Relaxed structures from a DFT study of an ordered monolayer of the alkene C12H7F17 (Si-H* + R-CH=CH2 → Si-CH2CH2R*, R = 1H,1H,2H,2H-perfluorodecyl) on Si(111), with one H on each top Si atom

They can include metastable forms, forms that only their symmetry keeps from distorting, and reference structures, such as a clean host or a free molecule. Many lattices were held, and may come from another functional. Learned potentials proposed many of the starting structures, and made any amorphous part.

A slab (24 C, 34 F, 24 H and 30 Si atoms), relaxed in rev-vdW-DF2 with the first 15 atoms held:
112
Lattice="-7.6874 6.6574 0 -5.7655 -3.3287 0 0 0 48" pbc="T T F"
H -3.844 -2.219 1
H -9.609 1.11 1
H -5.766 1.11 1
H -1.922 1.11 1
H -7.687 4.438 1
Si -3.844 -2.219 2.496
Si -9.609 1.11 2.496
Si -5.766 1.11 2.496
Si -1.922 1.11 2.496
Si -7.687 4.438 2.496
Si -7.687 0 3.28
Si -3.844 0 3.28
Si 0 0 3.28
Si -9.609 3.329 3.28
Si -5.766 3.329 3.28
Si -7.698 -0.005 5.636
Si -3.842 0.014 5.644
Si -9.61 3.336 5.636
Si -5.751 3.321 5.636
Si -7.69 6.65 5.632
Si -5.766 -1.112 6.397
Si -1.927 -1.103 6.443
Si -11.528 2.212 6.413
Si -7.681 2.221 6.405
Si -3.839 2.225 6.492
Si -5.788 -1.125 8.737
Si -7.704 2.201 8.749
Si -1.939 -1.093 8.809
Si -11.534 2.205 8.762
Si -3.842 2.229 8.884
Si -3.873 -2.236 9.519
Si -5.787 1.077 9.536
Si -7.693 4.427 9.523
Si -9.62 1.149 9.62
Si -1.899 1.119 9.64
H -5.855 0.97 11.039
H -11.622 4.367 11.026
H -7.67 4.436 11.037
C -1.68 1.108 11.55
C -9.398 1.535 11.485
H -9.061 2.59 11.48
H -6.357 -2.298 11.743
H -2.116 -0.993 11.766
H -8.52 0.958 11.828
H -7.757 -1.24 11.957
H -5.904 2.929 12.032
H -3.502 0.048 12.096
C -2.409 -0.042 12.248
H -11.411 1.991 12.199
C -10.53 1.397 12.507
H -4.296 2.622 12.707
C -5.18 3.28 12.788
H -10.172 1.845 13.449
C -2.113 -0.165 13.746
H -10.026 4.329 13.753
H -1.02 -0.184 13.907
F -7.387 1.395 13.926
H -3.833 -1.444 14.145
F -5.252 0.808 14.061
C -5.767 3.14 14.196
C -2.741 -1.453 14.294
H -2.504 0.711 14.293
H -6.651 3.786 14.337
C -6.182 1.722 14.533
H -5.015 3.459 14.937
F -9.989 2.643 15.686
C -10.162 5.002 15.77
F -6.172 -0.877 15.902
F -12.017 3.519 15.921
F -8.801 5.031 16.023
C -6.323 1.501 16.069
F -8.185 0.021 16.153
C -10.707 3.638 16.311
F -3.046 -0.635 16.504
C -6.875 0.11 16.537
F -5.079 1.688 16.608
F -7.156 2.477 16.551
F -10.399 1.036 17.75
F -6.709 -2.497 17.949
C -10.622 3.415 17.86
F -6.675 5.205 17.986
C -6.775 -0.123 18.092
F -2.925 1.798 18.243
F -9.319 3.558 18.237
F -5.461 -0.082 18.447
C -11.136 2.013 18.359
F -11.374 4.378 18.468
C -7.373 -1.488 18.586
F -7.437 0.898 18.715
F -5.125 2.752 19.816
C -11.031 1.806 19.917
F -9.017 5.878 20.027
C -7.261 -1.725 20.137
F -7.14 3.65 20.077
F -3.36 0.102 20.229
F -9.717 1.889 20.275
C -5.825 3.754 20.426
F -5.95 -1.652 20.506
F -11.722 2.805 20.539
C -2.056 0.218 20.61
F -7.957 -0.741 20.781
F -5.695 1.135 21.905
C -5.727 3.546 21.977
C -2.011 -0.027 22.155
F -7.635 2.105 22.266
F -2.479 -1.275 22.393
F -4.42 3.6 22.361
C -6.307 2.186 22.494
F -0.75 0.061 22.628
F -6.418 4.538 22.611
F -2.791 0.858 22.812
F -6.092 2.12 23.828

A slab (24 C, 34 F, 24 H and 30 Si atoms), relaxed in rev-vdW-DF2 with the first 15 atoms held:
112
Lattice="-7.6874 6.6574 0 -5.7655 -3.3287 0 0 0 48" pbc="T T F"
H -3.844 -2.219 1
H -9.609 1.11 1
H -5.766 1.11 1
H -1.922 1.11 1
H -7.687 4.438 1
Si -3.844 -2.219 2.496
Si -9.609 1.11 2.496
Si -5.766 1.11 2.496
Si -1.922 1.11 2.496
Si -7.687 4.438 2.496
Si -7.687 0 3.28
Si -3.844 0 3.28
Si 0 0 3.28
Si -9.609 3.329 3.28
Si -5.766 3.329 3.28
Si -7.699 -0.005 5.636
Si -3.841 0.015 5.644
Si -9.61 3.334 5.636
Si -5.753 3.32 5.638
Si -7.69 6.649 5.632
Si -5.766 -1.112 6.394
Si -1.927 -1.105 6.443
Si -11.528 2.21 6.415
Si -7.683 2.22 6.409
Si -3.84 2.225 6.494
Si -5.786 -1.126 8.733
Si -1.937 -1.097 8.809
Si -11.532 2.201 8.766
Si -7.706 2.198 8.755
Si -3.842 2.229 8.888
Si -5.788 1.075 9.536
Si -11.56 4.42 9.518
Si -7.692 4.425 9.527
Si -9.62 1.147 9.635
Si -1.896 1.117 9.633
H -5.857 0.964 11.039
H -11.623 4.367 11.025
H -7.669 4.433 11.041
C -1.663 1.103 11.539
C -9.4 1.542 11.5
H -9.087 2.605 11.485
H -6.34 -2.329 11.722
H -2.157 -0.987 11.752
H -8.506 0.988 11.841
H -7.713 -1.238 11.949
H -3.505 0.095 12.112
H -5.748 2.839 12.053
C -2.413 -0.029 12.243
H -11.426 1.941 12.215
C -10.521 1.388 12.533
C -5.114 3.264 12.85
H -4.189 2.662 12.875
H -10.177 1.87 13.465
C -2.089 -0.167 13.733
H -10.106 4.338 13.774
H -0.996 -0.248 13.868
F -7.191 1.211 13.879
H -3.867 -1.357 14.151
C -5.815 3.148 14.207
H -6.766 3.708 14.226
C -2.777 -1.416 14.299
H -2.416 0.731 14.285
F -5.039 0.893 14.318
C -6.116 1.717 14.601
H -5.172 3.583 14.992
F -10.093 2.69 15.784
C -10.209 5.057 15.778
F -12.103 3.609 15.929
F -8.848 5.04 16.034
F -6.112 -0.797 16.065
F -8.196 -0.04 16.132
C -6.435 1.57 16.12
C -10.802 3.724 16.349
F -7.399 2.491 16.431
F -3.052 -0.545 16.491
C -6.924 0.159 16.603
F -5.292 1.898 16.798
F -10.451 1.218 17.925
C -10.783 3.588 17.91
F -1.109 0.95 18.075
F -6.763 5.304 18.111
C -6.937 0 18.169
F -3.942 -2.121 18.404
F -3.093 1.917 18.354
F -9.514 3.831 18.357
C -11.23 2.194 18.477
F -5.656 0.088 18.629
C -7.537 -1.356 18.689
F -7.666 1.035 18.68
F -5.805 3.065 19.905
C -11.116 2.079 20.046
F -2.139 -0.557 20.057
C -7.417 -1.549 20.244
F -9.796 1.967 20.379
F -7.462 4.405 20.533
F -6.1 -1.705 20.567
F -11.618 3.208 20.621
C -6.12 4.174 20.638
F -3.782 0.792 20.704
C -2.444 0.547 20.799
F -7.894 -0.431 20.862
F -6.889 1.755 22.123
C -5.786 3.882 22.142
F -4.542 3.333 22.222
C -2.147 0.197 22.295
F -0.867 -0.197 22.467
F -2.962 -0.819 22.663
C -6.777 2.894 22.842
F -11.566 1.72 22.852
F -8 3.442 22.992
F -2.39 1.261 23.093
F -6.289 2.59 24.066

A slab (24 C, 34 F, 24 H and 30 Si atoms), relaxed in rev-vdW-DF2 with the first 15 atoms held:
112
Lattice="-7.6874 6.6574 0 -5.7655 -3.3287 0 0 0 48" pbc="T T F"
H -3.844 -2.219 1
H -9.609 1.11 1
H -5.766 1.11 1
H -1.922 1.11 1
H -7.687 4.438 1
Si -3.844 -2.219 2.496
Si -9.609 1.11 2.496
Si -5.766 1.11 2.496
Si -1.922 1.11 2.496
Si -7.687 4.438 2.496
Si -7.687 0 3.28
Si -3.844 0 3.28
Si 0 0 3.28
Si -9.609 3.329 3.28
Si -5.766 3.329 3.28
Si -7.699 -0.001 5.633
Si -3.844 0.016 5.635
Si -9.612 3.332 5.637
Si -5.756 3.322 5.643
Si -7.683 6.649 5.634
Si -5.767 -1.109 6.387
Si -1.929 -1.1 6.421
Si -11.524 2.209 6.437
Si -7.686 2.219 6.42
Si -3.837 2.224 6.481
Si -5.79 -1.115 8.723
Si -1.943 -1.084 8.774
Si -11.527 2.2 8.798
Si -7.709 2.201 8.771
Si -3.833 2.227 8.867
Si -3.872 -2.218 9.502
Si -5.778 1.086 9.531
Si -7.718 4.435 9.514
Si -1.892 1.116 9.626
Si -9.608 1.124 9.655
H -3.928 -2.216 11.009
H -5.822 0.993 11.033
H -7.781 4.458 11.02
C -1.602 1.078 11.527
C -9.451 1.344 11.565
H -6.271 -2.352 11.655
H -2.115 -1.009 11.707
H -8.771 2.208 11.688
H -11.392 2.294 11.798
H -5.886 3.016 11.858
H -7.626 -1.269 11.964
H -8.895 0.484 11.982
H -3.402 0.073 12.235
C -2.305 -0.069 12.256
C -10.741 1.603 12.362
C -5.786 3.687 12.73
H -6.807 3.998 13.005
H -10.484 2.131 13.297
F -5.747 0.626 13.529
H -9.824 4.229 13.628
C -1.838 -0.276 13.701
H -0.734 -0.335 13.73
H -4.164 2.564 13.711
C -5.184 2.93 13.917
H -3.545 -1.52 14.226
F -7.37 1.988 14.183
H -2.128 0.581 14.334
C -6.021 1.732 14.33
C -10.131 5.085 14.254
H -5.112 3.61 14.783
F -9.707 2.411 15.619
F -5.822 -1.051 15.704
C -9.713 4.788 15.677
C -5.772 1.322 15.811
F -8.336 4.671 15.767
F -7.766 -0.002 15.899
F -11.66 3.422 15.892
F -4.417 1.179 15.966
C -10.333 3.462 16.243
C -6.46 0.002 16.303
F -2.395 -0.833 16.509
F -6.193 2.361 16.598
F -6.118 -2.543 17.829
F -9.945 0.902 17.782
C -10.236 3.272 17.794
C -6.419 -0.179 17.866
F -2.434 1.573 17.933
F -6.253 5.015 17.925
F -8.93 3.43 18.165
F -5.133 0.002 18.284
C -10.728 1.878 18.33
C -6.916 -1.58 18.371
F -7.208 0.785 18.42
F -10.994 4.246 18.375
F -5.153 2.682 19.729
F -8.958 5.843 19.711
C -6.903 -1.756 19.931
C -10.675 1.733 19.896
F -3.129 0.292 20.224
F -9.366 1.724 20.291
F -6.946 3.873 20.269
F -5.608 -1.704 20.364
C -1.781 0.231 20.424
C -5.596 3.759 20.442
F -7.599 -0.733 20.501
F -11.303 2.801 20.465
C -1.551 -0.094 21.938
F -6.469 1.386 21.872
C -5.314 3.487 21.963
F -4.071 2.945 22.09
F -7.939 6.294 22.188
F -2.286 -1.186 22.252
C -6.332 2.501 22.627
F -1.946 0.936 22.719
F -11.121 1.326 22.667
F -7.542 3.079 22.784
F -5.865 2.148 23.844

A slab (12 C, 17 F, 13 H and 18 Si atoms), relaxed in rev-vdW-DF2 with the first 9 atoms held:
60
Lattice="-5.7655 3.3287 0 -5.7655 -3.3287 0 0 0 48" pbc="T T F"
H -3.844 -2.219 1
H -5.766 1.11 1
H -1.922 1.11 1
Si -3.844 -2.219 2.496
Si -5.766 1.11 2.496
Si -1.922 1.11 2.496
Si -7.687 0 3.28
Si -3.844 0 3.28
Si 0 0 3.28
Si -7.692 0.003 5.64
Si -3.845 -0.001 5.631
Si -5.768 3.327 5.639
Si -5.766 -1.108 6.424
Si -1.928 -1.104 6.438
Si -3.846 2.213 6.432
Si -5.775 -1.109 8.779
Si -1.933 -1.086 8.8
Si -3.839 2.202 8.79
Si -9.617 1.095 9.535
Si -7.676 -2.2 9.61
Si -5.782 1.115 9.551
H -9.62 1.031 11.043
H -5.814 1.123 11.061
C -7.573 -2.158 11.517
H -3.661 -0.014 11.527
H -6.619 -2.655 11.782
H -7.461 -1.106 11.836
C -2.986 0.486 12.247
H -7.612 2.048 12.741
H -3.605 1.246 12.754
H -4.297 -1.803 13.135
C -2.507 -0.559 13.257
C -3.677 -1.308 13.904
H -1.9 -0.069 14.038
F -8.126 0.055 14.218
H -4.328 -0.614 14.459
F -4.932 2.706 14.554
C -8.955 0.962 14.868
C -10.104 0.139 15.536
F -8.203 1.539 15.87
F -5.272 -2.304 16.003
F -8.658 -1.606 16.287
F -5.405 0.726 16.298
C -9.675 -0.798 16.72
C -5.057 1.611 17.281
F -6.133 2.393 17.582
F -9.217 -0.01 17.732
F -6.327 -0.898 18.175
F -3.62 -0.029 18.235
C -4.665 0.787 18.564
C -5.831 -0.089 19.155
F -4.267 1.652 19.542
F -6.822 0.748 19.583
F -4.445 -1.874 19.952
F -1.311 0.618 20.061
C -5.409 -1 20.36
C -6.567 -1.857 20.976
F -4.905 -0.219 21.36
F -7.561 -1.076 21.45
F -6.058 -2.58 22

A slab (12 C, 17 F, 13 H and 18 Si atoms), relaxed in rev-vdW-DF2 with the first 9 atoms held:
60
Lattice="-5.7655 3.3287 0 -5.7655 -3.3287 0 0 0 48" pbc="T T F"
H -3.844 -2.219 1
H -5.766 1.11 1
H -1.922 1.11 1
Si -3.844 -2.219 2.496
Si -5.766 1.11 2.496
Si -1.922 1.11 2.496
Si -7.687 0 3.28
Si -3.844 0 3.28
Si 0 0 3.28
Si -7.692 0.013 5.641
Si -3.839 -0.005 5.632
Si -5.77 3.323 5.639
Si -5.769 -1.108 6.406
Si -3.842 2.21 6.419
Si -1.925 -1.099 6.47
Si -5.797 -1.126 8.75
Si -3.844 2.192 8.771
Si -1.941 -1.09 8.851
Si -9.645 1.081 9.516
Si -5.773 1.093 9.542
Si -7.696 -2.19 9.647
H -9.7 0.994 11.017
H -5.744 1.081 11.055
C -7.456 -1.828 11.52
H -7.189 -0.753 11.522
H -6.536 -2.358 11.832
H -3.3 -0.78 12.06
H -3.758 1.686 12.198
C -2.798 1.271 12.555
C -2.972 -0.198 12.936
H -1.998 -0.613 13.25
F -4.724 -2.548 13.463
H -8.308 -1.484 13.466
H -4.972 0.046 13.78
C -3.987 -0.355 14.073
C -4.18 -1.796 14.495
F -8.735 0.944 14.812
H -3.654 0.212 14.96
F -6.042 2.572 15.219
F -6.315 -1.334 15.42
C -5.121 -1.939 15.733
C -11.2 -0.064 16.233
F -10.022 -0.683 16.531
F -4.538 -1.243 16.76
F -1.862 0.31 17.065
F -7.065 0.94 17.182
C -0.633 -0.121 17.483
C -6.561 1.783 18.129
F -5.943 -2.607 18.455
F -5.334 1.329 18.518
F -8.589 -0.317 18.92
F -2.892 -0.902 19.128
C -7.497 1.76 19.398
C -7.869 0.319 19.889
F -6.722 -0.382 20.123
F -6.851 2.404 20.415
F -9.891 0.936 21.04
C -8.729 0.264 21.196
F -9.014 -1.034 21.456
F -8.059 0.778 22.248

A slab (12 C, 17 F, 13 H and 18 Si atoms), relaxed in rev-vdW-DF2 with the first 9 atoms held:
60
Lattice="-5.7655 3.3287 0 -5.7655 -3.3287 0 0 0 48" pbc="T T F"
H -3.844 -2.219 1
H -5.766 1.11 1
H -1.922 1.11 1
Si -3.844 -2.219 2.496
Si -5.766 1.11 2.496
Si -1.922 1.11 2.496
Si -7.687 0 3.28
Si -3.844 0 3.28
Si 0 0 3.28
Si -7.69 0.005 5.638
Si -3.839 0.004 5.631
Si -5.764 3.326 5.639
Si -5.761 -1.105 6.411
Si -1.925 -1.104 6.44
Si -3.842 2.217 6.438
Si -5.773 -1.105 8.759
Si -1.932 -1.087 8.802
Si -3.839 2.209 8.799
Si -3.856 -2.224 9.542
Si -5.779 1.111 9.548
Si -7.67 -2.197 9.598
H -9.647 1.066 11.053
H -5.806 1.1 11.057
C -7.471 -2.14 11.494
H -6.538 -2.698 11.714
H -7.27 -1.092 11.79
H -3.167 -0.371 11.91
H -3.744 1.265 12.239
C -2.859 0.609 12.319
H -1.508 -0.143 13.817
C -2.455 0.427 13.782
F -5.619 0.406 13.887
H -8.004 -1.923 14.241
H -3.729 -1.305 14.178
C -3.454 -0.345 14.647
C -4.744 0.389 14.965
F -4.502 1.709 15.293
H -2.977 -0.581 15.61
F -7.766 0.132 15.665
F -5.715 -1.592 15.82
C -5.478 -0.283 16.169
C -6.839 0.328 16.651
F -6.691 1.675 16.846
F -4.604 -0.266 17.225
F -9.672 0.158 17.522
F -7.497 -1.652 17.824
C -7.368 -0.298 17.995
C -8.741 0.251 18.513
F -8.575 1.566 18.848
F -6.443 -0.045 18.962
F -4.053 1.613 19.34
F -5.548 -2.598 19.65
C -9.292 -0.531 19.77
C -10.401 0.253 20.547
F -8.273 -0.797 20.637
F -6.218 1.828 21.011
F -4.061 -2.028 21.205
C -5.424 2.743 21.607
F -6.203 -3.074 22.324
F -4.575 2.11 22.446

A slab (24 C, 34 F, 28 H and 42 Si atoms), relaxed in rev-vdW-DF2 with the first 21 atoms held:
128
Lattice="-9.6092 9.9862 0 -5.7655 -3.3287 0 0 0 48" pbc="T T F"
H -3.844 -2.219 1
H -9.609 1.11 1
H -5.766 1.11 1
H -1.922 1.11 1
H -11.531 4.438 1
H -7.687 4.438 1
H -9.609 7.767 1
Si -3.844 -2.219 2.496
Si -9.609 1.11 2.496
Si -5.766 1.11 2.496
Si -1.922 1.11 2.496
Si -11.531 4.438 2.496
Si -7.687 4.438 2.496
Si -9.609 7.767 2.496
Si -7.687 0 3.28
Si -3.844 0 3.28
Si 0 0 3.28
Si -9.609 3.329 3.28
Si -5.766 3.329 3.28
Si -11.531 6.657 3.28
Si -7.687 6.657 3.28
Si -7.687 0.004 5.641
Si -3.838 -0.01 5.638
Si -0.004 0.004 5.635
Si -9.596 3.323 5.643
Si -5.767 3.323 5.641
Si -11.519 6.662 5.628
Si -7.684 6.655 5.63
Si -5.77 -1.104 6.433
Si -3.845 2.212 6.422
Si -9.608 5.547 6.427
Si -13.448 5.555 6.391
Si -5.764 5.55 6.422
Si -11.527 8.872 6.449
Si -7.682 2.215 6.472
Si -13.452 5.55 8.728
Si -5.777 -1.092 8.791
Si -3.861 2.197 8.773
Si -9.613 5.563 8.782
Si -5.773 5.556 8.775
Si -11.516 8.86 8.817
Si -7.676 2.211 8.854
Si -3.862 -2.227 9.538
Si -9.635 1.092 9.539
Si -11.542 4.454 9.535
Si -1.93 1.106 9.552
Si -7.697 4.46 9.561
Si -9.569 7.774 9.578
Si -5.754 1.103 9.652
H -9.714 1.042 11.042
H -11.585 4.474 11.041
H -13.509 7.722 11.048
H -1.935 1.102 11.063
H -7.681 4.537 11.068
C -9.338 7.82 11.473
C -5.511 1.016 11.555
H -4.715 0.261 11.692
H -8.654 6.992 11.746
H -8.792 8.755 11.71
H -5.069 1.975 11.889
H -7.921 2.382 11.871
H -7.368 -0.085 11.95
H -11.269 8.609 12.038
H -11.193 6.842 12.068
C -10.619 7.759 12.304
C -6.724 0.668 12.441
C -7.55 1.906 12.794
F -10.235 3.201 12.801
H -9.385 0.811 13.265
H -6.899 2.648 13.289
H -6.366 0.195 13.374
F -3.025 -0.263 13.653
C -8.736 1.583 13.712
C -10.306 7.782 13.802
C -9.593 2.808 13.963
H -9.625 8.623 14.03
H -9.753 6.863 14.063
H -12.345 7.205 14.341
F -8.811 3.88 14.361
F -12.111 4.381 14.354
F -5.786 4.952 14.632
H -8.384 1.196 14.68
C -11.538 7.862 14.71
C -2.502 -0.73 14.85
C -10.682 2.596 15.064
F -1.53 0.179 15.23
F -4.058 1.643 15.335
F -4.751 -1.272 15.363
C -11.522 3.855 15.473
H -11.28 7.52 15.722
C -3.648 -0.657 15.906
F -7.914 6.26 15.867
F -10.672 4.791 15.993
F -6.404 0.854 16.055
F -10.045 2.136 16.185
F -13.627 5.732 16.247
C -4.051 0.775 16.393
C -6.901 6.894 16.524
F -3.27 -1.362 17.02
C -5.473 0.805 17.06
F -7.667 3.049 17.174
C -13.226 4.859 17.224
F -3.127 1.204 17.303
F -5.125 3.136 17.479
F -6.432 6.069 17.505
F -9.64 7.24 17.556
F -0.367 -0.105 17.721
F -5.663 -0.337 17.78
F -12.222 5.43 17.95
C -5.704 2.025 18.02
C -7.231 2.325 18.246
C -8.667 7.95 18.203
F -7.92 1.144 18.298
F -9.287 4.54 18.664
C -9.326 9.265 18.747
F -5.105 1.757 19.216
F -14.13 6.775 19.23
F -8.218 7.219 19.265
F -11.288 8.114 19.543
F -9.9 2.631 19.566
C -7.55 3.119 19.553
C -9.018 3.653 19.647
F -6.706 4.19 19.637
C -10.368 9.039 19.896
F -1.389 0.225 20.134
F -7.35 2.306 20.629
F -9.175 4.271 20.839
F -9.757 8.64 21.031

A slab (24 C, 34 F, 28 H and 42 Si atoms), relaxed in rev-vdW-DF2 with the first 21 atoms held:
128
Lattice="-9.6092 3.3287 0 -7.6873 -6.6574 0 0 0 48" pbc="T T F"
H -9.609 -5.548 1
H -15.375 -2.219 1
H -11.531 -2.219 1
H -7.687 -2.219 1
H -3.844 -2.219 1
H -9.609 1.11 1
H -5.766 1.11 1
Si -9.609 -5.548 2.496
Si -15.375 -2.219 2.496
Si -11.531 -2.219 2.496
Si -7.687 -2.219 2.496
Si -3.844 -2.219 2.496
Si -9.609 1.11 2.496
Si -5.766 1.11 2.496
Si -13.453 -3.329 3.28
Si -9.609 -3.329 3.28
Si -5.766 -3.329 3.28
Si -11.531 0 3.28
Si -7.687 0 3.28
Si -3.844 0 3.28
Si 0 0 3.28
Si -13.451 -3.329 5.623
Si -9.608 -3.33 5.635
Si -5.767 -3.319 5.635
Si -11.519 0.008 5.635
Si -7.681 -0.005 5.643
Si -3.855 -0.007 5.644
Si -0.005 0.001 5.642
Si -11.534 -4.441 6.419
Si -7.684 -4.436 6.429
Si -13.446 -1.106 6.386
Si -9.604 -1.116 6.437
Si -1.932 -1.106 6.447
Si -7.682 2.221 6.415
Si -5.77 -1.115 6.478
Si -13.448 -1.089 8.721
Si -11.537 -4.432 8.772
Si -7.676 -4.416 8.785
Si -9.598 -1.117 8.798
Si -1.941 -1.106 8.814
Si -7.671 2.235 8.765
Si -5.774 -1.128 8.861
Si -9.608 -5.523 9.538
Si -15.348 -2.201 9.521
Si -11.549 -2.211 9.528
Si -9.594 1.124 9.508
Si -3.839 -2.251 9.624
Si -5.765 1.117 9.567
Si -7.71 -2.233 9.661
H -9.644 -5.454 11.044
H -15.262 -2.167 11.02
H -11.589 -2.228 11.04
H -9.54 1.151 11.003
H -5.772 1.177 11.079
C -3.89 -2.567 11.515
C -7.808 -2.37 11.582
H -4.899 -2.973 11.705
H -1.605 -1.04 11.696
H -12.814 -0.084 11.719
H -8.286 -3.34 11.816
H -8.22 -0.255 11.91
H -6.772 -2.45 11.954
H -9.631 -1.302 12.048
H -4.009 -0.461 12.139
C -8.557 -1.234 12.297
F -16.958 -3.093 12.438
C -3.571 -1.418 12.486
C -2.064 -1.275 12.668
H -11.263 1.075 12.975
H -9.733 -5.881 13.435
H -4.029 -1.636 13.461
F -14.65 -2.692 13.746
C -1.633 -0.217 13.688
C -0.123 -0.108 13.697
H -6.838 0.28 13.693
H -6.218 -1.378 13.847
C -8.394 -1.213 13.828
F -9.16 1.993 14.005
F -7.492 -4.466 14.21
C -7.003 -0.688 14.195
H -8.559 -2.216 14.254
H -9.158 -0.546 14.26
C -7.22 -5.724 14.695
H -1.973 -0.474 14.702
F -4.929 -3.587 14.762
C -15.287 -2.518 14.944
F -5.244 1.262 15.155
F -12.483 -2.245 15.342
F -4.443 -0.774 15.534
F -12.028 0.354 15.576
F -15.073 -3.616 15.723
C -14.65 -1.281 15.668
C -6.781 -0.468 15.678
F -7.856 -5.865 15.895
C -5.371 0.152 15.953
F -7.731 0.381 16.203
C -13.231 -1.58 16.275
F -6.873 -1.652 16.382
F -11.155 -4.412 16.724
F -5.866 -4.225 16.678
C -12.439 -0.297 16.711
F -10.302 -1.331 16.873
F -2.639 0.217 17.107
F -10.113 1.533 17.056
F -3.671 -2.813 17.411
F -13.403 -2.38 17.363
C -4.993 0.552 17.423
C -3.539 1.153 17.541
C -11.176 -0.569 17.594
F -8.925 -3.911 17.924
F -5.875 1.487 17.88
C -10.425 0.716 18.084
F -5.084 -0.559 18.207
F -11.538 -1.245 18.72
F -9.289 0.336 18.705
F -8.488 -5.785 19.025
C -10.769 -5.06 18.974
C -9.244 -4.647 19.028
F -11.193 1.393 18.966
F -11.528 -3.997 19.366
F -6.668 -3.318 19.434
F -3.275 0.569 19.847
F -9.329 -2.532 20.127
C -8.862 -3.801 20.289
C -7.321 -3.705 20.553
F -6.824 -4.889 20.967
F -9.439 -4.351 21.398
F -7.105 -2.787 21.521

A slab (14 H and 42 Si atoms), relaxed in rev-vdW-DF2 with the first 21 atoms held:
56
Lattice="-9.6092 3.3287 0 -7.6873 -6.6574 0 0 0 48" pbc="T T F"
H -9.609 -5.548 1
H -15.375 -2.219 1
H -11.531 -2.219 1
H -7.687 -2.219 1
H -3.844 -2.219 1
H -9.609 1.11 1
H -5.766 1.11 1
Si -9.609 -5.548 2.496
Si -15.375 -2.219 2.496
Si -11.531 -2.219 2.496
Si -7.687 -2.219 2.496
Si -3.844 -2.219 2.496
Si -9.609 1.11 2.496
Si -5.766 1.11 2.496
Si -13.453 -3.329 3.28
Si -9.609 -3.329 3.28
Si -5.765 -3.329 3.28
Si -11.531 0 3.28
Si -7.687 0 3.28
Si -3.844 0 3.28
Si 0 0 3.28
Si -13.453 -3.327 5.637
Si -9.609 -3.328 5.637
Si -5.767 -3.328 5.636
Si -11.532 0 5.636
Si -7.686 0 5.637
Si -3.844 0.001 5.637
Si 0 0 5.638
Si -11.532 -4.439 6.431
Si -7.688 -4.439 6.432
Si -13.454 -1.11 6.432
Si -9.61 -1.109 6.431
Si -5.765 -1.11 6.433
Si -1.922 -1.111 6.43
Si -7.687 2.219 6.43
Si -11.529 -4.44 8.788
Si -7.687 -4.441 8.791
Si -13.451 -1.11 8.789
Si -9.607 -1.112 8.788
Si -5.763 -1.111 8.791
Si -1.923 -1.111 8.788
Si -7.687 2.217 8.789
Si -9.609 -5.551 9.562
Si -15.372 -2.222 9.559
Si -11.53 -2.222 9.559
Si -7.687 -2.222 9.559
Si -3.842 -2.223 9.562
Si -9.61 1.107 9.557
Si -5.765 1.109 9.56
H -9.611 -5.553 11.069
H -15.374 -2.226 11.067
H -11.53 -2.226 11.066
H -7.688 -2.225 11.067
H -3.84 -2.225 11.067
H -9.61 1.102 11.065
H -5.765 1.105 11.067
